Relaxed point defects in CaAl2O4 (P21/c)

Each is one defect in a periodic cell, named by the atoms that it adds and removes. Nearby atoms may have rearranged, and its site needn't be the most stable one. Unless it was free, the lattice is the bulk crystal's, which may come from another functional.

One interstitial Ne atom (Al32Ca16NeO64), relaxed in r2SCAN with the lattice free:
113
Lattice="-8.1118 -8.6268 0.0167 -8.1248 8.6387 -0.039 -23.4941 0.0503 -10.1755" pbc="T T T"
Ne -27.694 -3.883 -9.906
O -29.88 -5.041 -9.83
O -37.969 0.62 -9.822
O -29.855 0.621 -9.825
O -29.656 3.649 -9.849
O -35.853 -1.312 -9.591
O -27.724 -1.27 -9.605
O -30.417 -2.186 -9.504
O -30.421 6.451 -9.497
Al -34.268 -0.784 -9.054
Al -26.129 -0.79 -9.057
Al -29.34 7.746 -9.052
Al -29.336 -0.888 -9.044
Ca -31.536 2.022 -8.954
Ca -23.427 2.02 -8.98
Al -25.282 -3.748 -8.769
Al -25.394 4.902 -8.792
Al -30.322 -3.745 -8.719
Ca -27.933 2.142 -8.692
Al -30.229 4.891 -8.736
Ca -27.919 -6.51 -8.606
O -23.706 -4.244 -8.167
O -23.81 4.438 -8.173
O -25.631 -2.16 -8.055
O -26.151 0.653 -8.054
O -25.665 6.49 -8.057
O -26.166 -7.983 -8.011
O -26.311 -4.953 -8.012
O -26.424 3.716 -8.023
O -29.297 -3.699 -7.288
O -29.106 -0.569 -7.32
O -20.975 -0.552 -7.295
O -21.165 -3.681 -7.213
O -29.943 2.159 -7.242
O -21.862 2.154 -7.232
O -31.769 0.005 -6.983
O -23.657 -0.03 -6.944
Ca -27.605 -2.126 -6.574
Ca -19.495 -2.127 -6.522
Al -17.146 0.542 -6.526
Al -30.167 0.558 -6.503
Al -25.268 0.552 -6.539
Al -22.064 0.556 -6.49
Ca -24.014 -2.341 -6.323
Al -26.2 3.402 -6.296
Al -18.057 3.392 -6.294
Al -21.276 3.511 -6.27
Ca -24.048 6.294 -6.343
Al -21.26 -5.126 -6.216
O -25.095 2.134 -5.812
O -16.98 2.114 -5.782
O -19.681 2.921 -5.818
O -19.676 -5.699 -5.715
O -17.619 -3.723 -5.453
O -25.957 -0.664 -5.462
O -17.605 4.906 -5.492
O -17.809 -0.687 -5.449
O -22.12 3.795 -4.753
O -22.128 -4.841 -4.711
O -21.914 0.747 -4.75
O -13.787 0.737 -4.741
O -20.056 5.767 -4.484
O -20.054 -2.855 -4.377
O -22.757 -2.056 -4.405
O -14.633 -2.061 -4.387
Al -18.47 5.194 -3.985
Ca -15.695 -6.22 -3.851
Al -18.457 -3.448 -3.932
Al -21.674 -3.334 -3.898
Al -13.533 -3.334 -3.907
Ca -15.72 2.403 -3.878
Al -22.593 -0.475 -3.676
Al -17.665 -0.494 -3.708
Al -14.459 -0.48 -3.655
Al -9.574 -0.486 -3.699
Ca -20.241 2.196 -3.67
Ca -12.133 2.205 -3.617
O -16.074 0.085 -3.243
O -7.97 0.068 -3.23
O -17.874 -2.091 -2.967
O -9.79 -2.088 -2.961
O -18.564 3.752 -2.986
O -18.759 0.613 -2.908
O -10.638 0.635 -2.879
O -10.414 3.748 -2.934
O -13.309 -3.649 -2.18
O -14.126 2.22 -2.157
O -13.387 4.984 -2.183
O -13.582 8.05 -2.185
O -14.079 -6.419 -2.145
O -13.558 -0.569 -2.148
O -15.927 -4.353 -2.01
O -16.019 4.328 -2.04
Ca -11.815 6.595 -1.601
Al -9.494 -4.816 -1.466
Ca -11.797 -2.072 -1.517
Al -9.419 3.806 -1.484
Al -14.341 -4.83 -1.406
Al -14.452 3.804 -1.434
Al -10.391 -7.672 -1.153
Ca -16.312 -1.962 -1.224
Ca -8.203 -1.944 -1.244
Al -10.404 0.973 -1.159
Al -13.597 0.874 -1.144
Al -5.47 0.857 -1.146
O -9.307 -6.378 -0.71
O -9.295 2.246 -0.708
O -12.01 1.43 -0.617
O -3.882 1.402 -0.629
O -9.894 -0.54 -0.378
O -1.752 -0.543 -0.378
O -9.893 5.084 -0.376
O -10.065 -3.575 -0.349
